Relaxed structures: amorphous Sn62In27Ga6Si5 oxide

A learned potential made each cell by melting and quenching, and DFT then relaxed it at 0 K.

A cell of the glass, with its volume free (Ga2In10O66Si2Sn22), relaxed in r2SCAN+rVV10:
102
Lattice="10.8768 0 0 0 10.8768 0 0 0 10.8768" pbc="T T T"
O 8.762 7.257 0.037
Sn 4.425 8.88 0.14
O 9.976 4.728 0.242
Sn 10.697 10.553 0.254
Sn 3.103 5.939 0.357
O 9.795 1.497 0.493
O 1.305 2.859 0.508
O 6.213 4.576 0.618
O 8.708 10.192 0.56
Ga 7.831 8.526 0.986
O 2.875 7.958 1.097
Ga 8.054 1.354 1.346
O 1.315 5.738 1.326
O 4.107 10.531 1.361
O 8.254 3.241 1.523
Sn 10.439 3.191 1.51
O 4.932 2.53 1.653
In 3.104 1.509 1.91
O 0.993 10.813 1.914
O 5.482 8.46 1.966
O 4.085 5.44 2.119
Sn 5.789 4.028 2.593
O 0.012 7.948 2.639
In 1.855 8.996 2.579
O 7.192 0.629 2.801
O 7.931 8.499 2.765
Sn 5.537 10.52 2.801
O 1.955 2.867 2.957
O 9.885 1.836 3.118
O 10.365 4.378 3.213
Sn 4.758 7.059 3.153
O 6.416 5.843 3.256
In 0.844 6.026 3.295
O 4.024 0.778 3.736
O 2.924 7.668 3.86
Sn 9.343 8.14 4.032
In 0.277 0.521 4.075
O 7.325 3.709 4.114
O 4.685 3.578 4.446
O 5.157 9.414 4.409
O 1.839 10.062 4.45
Sn 9.243 3.231 4.464
Sn 2.62 3.476 4.699
O 2.215 5.432 4.767
O 9.809 9.91 4.793
O 10.378 6.608 4.86
O 7.597 7.406 5.132
Sn 7.05 5.472 5.222
O 5.02 6.775 5.206
O 1.364 1.943 5.362
Sn 3.524 10.582 5.409
O 9.664 1.935 5.935
Sn 3.011 7.103 5.872
Sn 6.021 8.48 6
O 8.823 4.568 6.131
O 7.179 10.18 6.093
O 5.035 0.87 6.247
O 6.992 2.175 6.414
Sn 5.157 3.046 6.455
O 3.95 8.871 6.525
O 3.221 3.465 6.636
O 6.086 4.797 6.843
In 9.207 9.982 6.836
Sn 10.64 6.378 6.87
O 1.363 7.737 6.929
Si 6.6 0.597 6.972
O 0.852 4.74 7.011
O 9.285 7.868 6.964
O 2.55 0.306 7.189
Sn 0.738 1.639 7.249
O 3.592 6.073 7.481
O 0.137 10.609 7.472
Sn 8.61 2.85 7.595
O 6.456 7.699 7.769
O 8.089 0.796 7.957
Sn 2.387 4.663 8.281
O 5.909 10.673 8.307
O 5.05 2.4 8.414
O 10.35 2.588 8.439
In 1.557 9.339 8.432
In 4.003 0.598 8.646
In 5.342 6.057 8.618
O 1.962 2.679 8.683
O 9.969 6.226 8.775
Sn 8.324 7.433 8.781
O 8.679 9.386 8.884
O 7.638 3.259 9.279
O 7.262 5.839 9.33
O 3.401 9.633 9.447
O 1.772 6.054 9.656
Sn 7.412 10.663 9.696
O 1.099 0.573 9.846
O 3.891 4.515 9.802
Si 1.827 1.991 10.156
O 0.431 8.825 10.241
O 4.596 7.007 10.329
In 5.343 2.91 10.418
O 3.385 1.622 10.534
O 6.456 9.126 10.634
Sn 8.051 4.582 10.713
In 0.001 6.665 10.711
O 6.716 1.211 10.861

A cell of the glass, with its volume free (Ga2In10O66Si2Sn22), relaxed in r2SCAN+rVV10:
102
Lattice="11.053 0 0 0 11.053 0 0 0 11.053" pbc="T T T"
O 0.104 6.396 0.008
O 5.096 6.968 0.5
Sn 3.859 8.529 0.474
O 8.78 8.194 0.95
O 1.974 2.486 1.117
O 10.039 0.984 1.167
Sn 9.739 9.898 1.207
O 2.865 10.202 1.15
O 7.252 1.88 1.288
O 10.187 4.312 1.416
O 6.692 5.307 1.448
In 9.497 6.4 1.587
O 4.906 2.86 1.666
O 3.14 7.593 2.097
O 5.388 10.294 2.201
O 3.195 5.004 2.379
Sn 4.862 6.24 2.395
Sn 6.898 0.373 2.6
In 10.551 2.609 2.61
In 6.779 3.586 2.649
Sn 3.181 2.993 2.675
Ga 3.676 10.69 2.74
O 0.08 9.297 2.796
O 8.542 10.383 2.828
O 0.434 6.584 3.174
Sn 1.71 8.23 3.42
O 3.325 1.204 3.543
O 8.625 3.099 3.483
O 0.338 0.995 3.617
O 1.366 3.504 3.607
Ga 1.742 5.308 3.625
O 8.822 6.541 3.648
O 5.657 7.724 3.552
O 5.731 5.067 3.808
O 6.376 1.777 3.926
O 3.152 9.471 4.091
In 10.165 10.537 4.292
O 2.798 6.537 4.594
O 3.818 3.357 4.726
In 7.148 6.648 4.922
Sn 10.231 6.981 4.999
Sn 4.853 8.567 5.221
O 8.563 0.415 5.33
In 1.258 1.87 5.269
Sn 8.212 2.435 5.345
O 10.411 2.855 5.284
In 4.719 1.542 5.409
O 0.896 8.145 5.419
O 5.282 10.566 5.369
O 9.53 8.863 5.524
O 6.837 4.057 5.821
Sn 4.884 4.703 5.753
O 0.414 5.537 5.793
O 5.338 6.621 6.025
O 6.809 8.651 5.969
O 0.407 10.86 6.203
O 2.867 0.95 6.276
O 8.785 6.281 6.337
Sn 2.08 6.834 6.515
Sn 7.064 10.585 6.483
O 6.609 1.526 6.572
O 3.327 8.574 6.655
Sn 10.572 3.996 6.904
O 3.286 5.307 7.019
Sn 2.29 10.279 7.02
O 8.834 2.992 7.221
O 1.33 3.114 7.171
O 4.656 3.21 7.339
Sn 10.218 9.576 7.286
In 6.83 3.214 7.905
O 8.519 10.321 7.952
Sn 2.904 3.783 8.224
O 1.433 6.626 8.331
O 0.912 9.503 8.312
O 6 10.556 8.31
Sn 8.572 6.371 8.372
O 7.001 5.152 8.535
O 10.21 5.154 8.478
O 9.861 7.961 8.543
O 3.298 10.709 8.77
O 7.102 7.461 9.324
Si 4.801 10.662 9.392
In 7.397 9.398 9.634
Sn 0.574 7.757 9.701
O 6.984 2.323 9.787
O 3.331 2.577 9.797
O 9.762 2.811 9.895
O 1.334 3.958 9.925
O 1.061 1.277 9.963
O 5.045 4.48 10.184
O 2.4 8.443 10.231
O 5.152 9.288 10.222
Sn 10.449 4.573 10.449
In 1.724 10.514 10.424
Sn 6.531 5.798 10.505
O 4.919 0.685 10.577
Si 1.842 2.524 10.573
O 8.632 5.671 10.562
Sn 5.236 2.601 10.774
O 11.024 9.456 10.785
Sn 8.621 1.608 10.867
O 8.236 10.691 10.92

A cell of the glass, with its volume free (Ga3In9O64SiSn22), relaxed in r2SCAN+rVV10:
99
Lattice="10.7258 0 0 0 10.7258 0 0 0 10.7258" pbc="T T T"
O 5.066 8.311 0.101
O 4.8 0.219 0.228
Sn 2.537 4.756 0.213
O 6.97 6.206 0.163
O 7.666 0.272 0.292
O 10.401 7.126 0.341
O 2.472 9.363 0.339
O 10.338 2.247 0.519
O 3.099 2.863 0.568
O 7.644 3.629 0.846
Sn 1.443 7.761 0.8
Sn 5.178 6.466 1.05
In 6.405 1.882 1.082
Sn 1.483 1.857 1.284
Sn 9.389 0.072 1.38
O 2.746 6.345 1.377
Sn 9.588 3.83 1.605
O 1.039 4.134 1.593
Sn 4.278 9.535 1.607
O 0.576 0.208 2.093
O 8.467 1.611 2.289
O 5.777 5.147 2.419
O 9.05 5.537 2.486
O 5.099 2.417 2.611
O 4.434 7.754 2.554
O 1.063 8.147 2.714
O 8.995 9.478 2.836
O 5.851 10.23 2.775
O 3.198 10.423 3.078
O 2.027 2.051 3.217
In 9.87 7.393 3.299
O 7.637 7.41 3.391
O 10.234 3.258 3.46
Sn 1.514 4.011 3.627
O 3.26 4.972 3.585
Sn 7.405 5.428 3.706
Ga 4.887 3.994 3.807
In 2.689 7.07 3.763
Sn 7.245 9.335 3.895
Sn 1.402 0.082 4.008
In 4.594 1.028 4.03
O 7.236 3.447 3.952
O 0.747 5.911 4.109
Sn 8.702 2.112 4.19
O 7.381 0.604 4.728
O 10.358 0.735 4.805
O 5.77 5.402 4.977
O 4.145 2.782 5.129
O 1.617 9.078 5.083
O 8.742 5.224 5.386
O 3.826 7.862 5.394
O 9.633 8.021 5.421
O 1.447 3.625 5.579
O 2.556 0.634 5.698
O 6.666 8.523 5.651
O 5.109 0.088 5.888
In 0.033 5.089 5.972
O 8.841 2.496 6.184
Sn 5.409 6.915 6.238
Ga 2.683 2.462 6.405
Sn 3.549 9.667 6.501
Sn 0.498 8.308 6.584
Sn 6.742 1.029 6.654
Sn 10.135 1 6.8
O 1.327 6.444 6.859
O 6.379 3.019 6.961
Sn 7.921 4.356 7.017
O 8.41 10.475 7.042
In 8.152 8.091 7.094
O 7.053 6.272 7.255
O 1 1.988 7.489
O 4.19 5.747 7.46
O 0.198 10.058 7.587
O 4.845 8.405 7.683
O 2.25 8.632 7.733
O 9.841 4.632 7.852
Ga 2.799 6.806 7.995
O 3.522 2.819 8.072
O 9.945 7.579 8.118
In 5.14 4.132 8.539
O 3.672 10.593 8.544
O 6.388 0.482 8.564
O 9.236 1.589 8.63
O 7.229 4.37 8.983
O 7.408 8.808 9.019
In 0.076 2.795 9.174
Sn 8.405 10.564 9.196
Sn 10.565 6.104 9.315
Sn 5.459 9.504 9.25
In 1.448 10.04 9.277
O 1.178 4.478 9.514
O 1.846 6.85 9.601
Sn 3.807 1.591 9.683
O 5.448 2.634 10.037
O 1.774 1.2 10.068
O 4.344 5.307 10.271
O 10.118 10.089 10.314
O 9.346 4.854 10.42
Si 7.679 4.845 10.461

A cell of the glass, with its volume free (Ga2In10O66Si2Sn22), relaxed in r2SCAN+rVV10:
102
Lattice="10.9762 0 0 0 10.9762 0 0 0 10.9762" pbc="T T T"
O 10.44 4.441 0.012
Sn 7.026 0.972 0.186
In 0.883 9 0.353
Sn 6.079 3.77 0.609
O 7.989 2.783 0.778
In 8.981 5.882 0.845
Sn 3.71 6.483 0.778
O 1.545 10.923 0.849
O 0.115 6.835 0.877
O 10.37 1.667 1.288
O 5.576 1.906 1.379
O 2.816 2.282 1.413
O 4.391 10.124 1.572
O 2.409 8.055 1.698
O 2.438 5.252 1.808
O 7.878 0.292 1.929
O 10.515 9.267 2.115
O 8.219 7.438 2.281
Sn 4.126 1.034 2.502
Sn 8.918 2.284 2.497
O 6.158 4.684 2.538
O 9.223 4.365 2.551
O 4.542 7.01 2.601
In 0.502 0.276 2.659
Sn 1.201 6.68 2.654
Si 9.466 8.304 2.923
Sn 2.273 3.635 2.994
Sn 3.839 8.852 3.251
O 0.86 2.29 3.43
In 6.414 6.848 3.55
O 2.734 10.762 3.525
O 0.725 4.941 3.62
O 10.341 7.083 3.578
O 5.99 8.86 3.589
Sn 7.179 10.417 3.599
O 3.716 2.525 3.83
O 7.418 2.607 3.803
O 5.543 0.554 3.879
O 9.639 1.044 3.87
Si 6.748 4.056 3.908
O 8.835 9.201 4.139
Sn 9.819 5.166 4.29
O 2.1 7.392 4.291
O 7.734 5.283 4.533
O 2.971 4.715 4.736
O 0.493 10.74 4.962
O 5.656 3.856 5.106
Sn 10.962 1.891 5.223
O 3.879 9.242 5.295
O 7.613 10.921 5.497
In 6.188 1.589 5.64
O 9.957 3.614 5.641
O 5.69 6.546 5.612
Sn 2.651 10.936 5.654
Sn 1.821 6.038 5.806
O 1.806 1.94 5.984
Sn 3.4 3.178 5.983
O 10.747 5.96 5.994
Sn 9.595 10.192 5.953
O 4.196 1.295 6.264
O 9.95 1.083 6.739
O 7.416 2.911 6.76
Sn 6.327 4.902 6.799
In 4.566 7.826 6.806
O 10.43 8.641 6.841
O 2.24 4.538 7.183
O 2.555 7.293 7.18
Sn 9.871 4.757 7.447
O 4.825 3.551 7.493
O 8.069 5.572 7.514
O 2.176 10.544 7.472
O 6.254 0.872 7.906
Sn 8.371 1.582 7.933
O 8.54 10.417 7.868
O 7.267 8.052 8.043
In 1.445 8.826 8.14
O 5.231 6.034 8.229
O 4.809 9.233 8.334
Sn 6.676 9.915 8.317
O 9.477 3.197 8.607
In 9.369 7.955 8.555
O 10.73 6.092 8.679
Ga 4.824 1.909 8.78
In 3.531 4.811 8.896
O 3.265 2.789 9.372
O 10.914 8.895 9.541
O 0.669 1.898 9.647
In 6.634 6.783 9.687
O 8.654 1.089 9.9
O 6.195 2.495 9.934
O 3.98 0.514 9.982
O 2.559 8.872 10.024
O 2.366 6.05 10.155
Ga 0.572 5.769 10.32
O 6.398 10.214 10.339
O 8.547 7.352 10.356
Sn 10.013 2.538 10.501
Sn 4.345 9.573 10.462
Sn 2.289 1.46 10.597
O 5.044 7.689 10.827
O 4.549 4.849 10.936
O 7.239 5.205 10.914

A cell of the glass, with its volume free (Ga2In10O66Si2Sn22), relaxed in r2SCAN+rVV10:
102
Lattice="10.9307 0 0 0 10.9307 0 0 0 10.9307" pbc="T T T"
Sn 4.163 9.487 0.078
O 1.506 3.626 0.278
O 4.772 7.423 0.279
O 5.809 10.426 0.292
Sn 7.588 9.664 0.398
O 8.812 0.607 0.559
Sn 7.587 4.173 0.649
O 10.474 6.024 0.617
O 1.193 0.967 0.706
O 3.91 3.254 1.106
O 2.605 5.895 1.053
O 7.12 7.776 1.132
O 6.081 5.459 1.317
O 7.008 2.543 1.791
O 3.181 9.152 1.807
O 10.83 10.097 1.948
O 4.208 0.645 2.064
Si 10.059 5.96 2.164
In 2.046 4.238 2.303
O 7.749 10.303 2.328
Ga 8.285 1.238 2.379
O 8.519 5.3 2.351
In 3.506 7.082 2.439
Sn 5.091 2.329 2.498
Sn 0.641 0.988 2.638
O 9.935 7.439 2.75
Sn 6.998 6.74 2.854
O 9.905 2.052 2.954
O 0.102 4.883 2.962
O 5.223 7.725 3.321
O 1.798 2.456 3.381
O 3.471 5.161 3.538
Sn 0.182 8.812 3.538
Sn 3.62 10.264 3.478
O 1.818 7.555 3.615
O 1.609 10.631 3.878
O 7.565 1.081 4.152
O 5.464 3.159 4.182
O 7.655 8.008 4.277
Sn 7.819 9.986 4.297
O 9.845 10.16 4.441
In 10.076 3.77 4.485
O 4.01 0.972 4.646
O 6.415 5.766 4.562
O 5.787 10.003 4.726
Sn 4.645 4.708 5.125
O 3.533 9.034 5.118
In 2.274 1.849 5.416
O 8.224 3.68 5.375
Sn 5.41 8.012 5.364
O 9.7 5.698 5.529
O 0.21 8.165 5.46
Sn 2.13 7.488 5.683
O 0.331 2.551 5.847
O 4.009 6.576 5.879
In 7.682 1.853 6.041
O 3.338 3.533 6.202
Sn 7.713 5.588 6.177
Sn 4.924 0.214 6.281
O 8.03 10.421 6.382
In 10.179 9.635 6.532
O 1.387 5.845 6.655
O 6.811 7.469 6.715
O 5.972 4.605 6.779
O 3.134 0.574 7.033
O 0.56 0.11 7.244
O 5.948 1.677 7.161
Ga 10.506 5.691 7.222
O 5.311 9.51 7.327
O 1.873 8.578 7.376
Sn 10.856 1.972 7.785
O 8.823 2.149 7.785
In 2.279 4.224 7.822
Sn 7.2 9.218 7.904
O 8.691 5.753 7.962
O 9.126 8.558 7.976
O 0.056 4.049 8.18
In 5.679 3.477 8.424
Sn 2.276 10.334 8.374
O 1.74 2.207 8.655
O 10.856 6.543 9.019
In 1.763 7.528 9.193
O 2.582 5.673 9.276
O 3.443 8.801 9.322
O 7.626 10.655 9.319
O 3.851 3.422 9.419
O 10.318 1.004 9.512
Sn 9.016 7.214 9.497
O 6.971 7.993 9.632
Sn 8.372 1.599 9.724
O 5.583 5.53 9.77
O 0.978 9.486 9.753
O 3.324 0.309 10.005
O 6.819 2.878 10.018
In 10.858 4.513 10.241
Sn 2.6 2.082 10.537
O 7.88 5.922 10.568
Sn 3.891 5.104 10.7
O 9.233 3.302 10.818
Si 6.317 6.771 10.806
O 9.375 8.862 10.771
Sn 10.67 10.498 10.897

A cell of the glass, with its volume free (Ga2In8O63Si2Sn22), relaxed in r2SCAN+rVV10:
97
Lattice="10.7176 0 0 0 10.7176 0 0 0 10.7176" pbc="T T T"
O 9.942 2.061 0.011
O 4.543 0.103 0.209
O 3.917 4.696 0.301
O 7.632 10.03 0.32
Sn 8.62 5.039 0.638
O 0.12 10.331 0.584
O 2.797 8.848 0.694
Sn 7.489 8.063 0.835
Sn 5.437 3.429 0.937
Sn 0.616 1.48 1.349
Sn 6.072 0.026 1.464
O 6.678 1.913 1.49
In 2.303 4.612 1.717
O 10.2 5.498 1.827
O 7.433 6.278 1.763
Sn 0.126 7.364 1.852
O 3.904 2.508 2.024
O 9.096 8.362 2.128
O 6.164 8.821 2.231
O 8.624 3.666 2.283
O 1.964 6.624 2.29
O 0.885 3.249 2.389
O 2.036 0.551 2.6
O 9.815 1.113 2.644
Sn 2.769 9.274 2.572
O 5.541 4.529 2.658
Ga 7.983 1.994 2.917
O 4.396 10.659 2.94
Si 3.445 1.306 3.012
O 0.847 8.848 3.083
O 7.442 0.16 3.157
In 9.829 9.96 3.37
Sn 10.195 4.149 3.574
In 6.825 5.924 3.642
O 3.065 4.771 3.705
O 3.345 8.116 4.052
O 6.353 2.518 4.245
Ga 2.282 6.382 4.184
Sn 6.89 9.309 4.212
Sn 4.588 3.596 4.251
O 3.42 1.962 4.466
O 0.456 5.772 4.492
O 8.94 2.505 4.568
O 6.007 7.573 4.645
O 8.565 5.092 4.695
O 8.751 8.933 4.822
O 0.593 3.075 5.316
O 5.941 4.934 5.355
Sn 7.426 3.479 5.622
O 5.766 10.005 5.75
O 0.242 0.031 5.831
Sn 4.426 8.435 5.789
O 3.277 6.538 5.968
Sn 9.942 1.803 6.212
O 3.854 3.898 6.226
In 9.941 5.733 6.366
O 8.419 0.491 6.456
Sn 2.051 3.193 6.736
O 0.292 7.602 6.716
O 2.73 9.036 6.668
In 9.383 9.058 6.86
O 8.885 3.609 7.035
Sn 4.871 5.438 7.043
O 8.464 7.033 7.058
O 2.927 1.394 7.154
O 6.423 2.536 7.158
Sn 1.637 10.614 7.285
O 1.076 5.028 7.364
O 5.325 7.443 7.356
Sn 6.708 0.394 7.545
Sn 1.966 6.937 7.493
O 0.47 2.077 7.813
O 6.542 5.196 8.143
O 7.66 9.323 8.176
O 4.948 10.702 8.363
Sn 7.124 7.288 8.503
O 10.663 9.895 8.506
O 3.542 5.748 8.555
O 2.837 3.343 8.728
Sn 7.44 3.407 8.814
O 7.794 1.411 9.022
O 2.479 7.947 9.085
O 2.43 10.508 9.192
Sn 3.659 1.426 9.415
In 0.368 3.316 9.528
O 9.232 4.339 9.539
Si 3.004 4.681 9.659
In 4.277 9.066 9.689
O 5.194 2.623 9.798
In 9.196 0.228 9.989
O 8.318 6.868 10.134
O 5.919 7.88 10.093
Sn 1.178 9.122 10.111
O 1.529 4.918 10.33
O 6.946 4.227 10.632
O 0.143 7.565 10.634
O 1.998 2.071 10.695
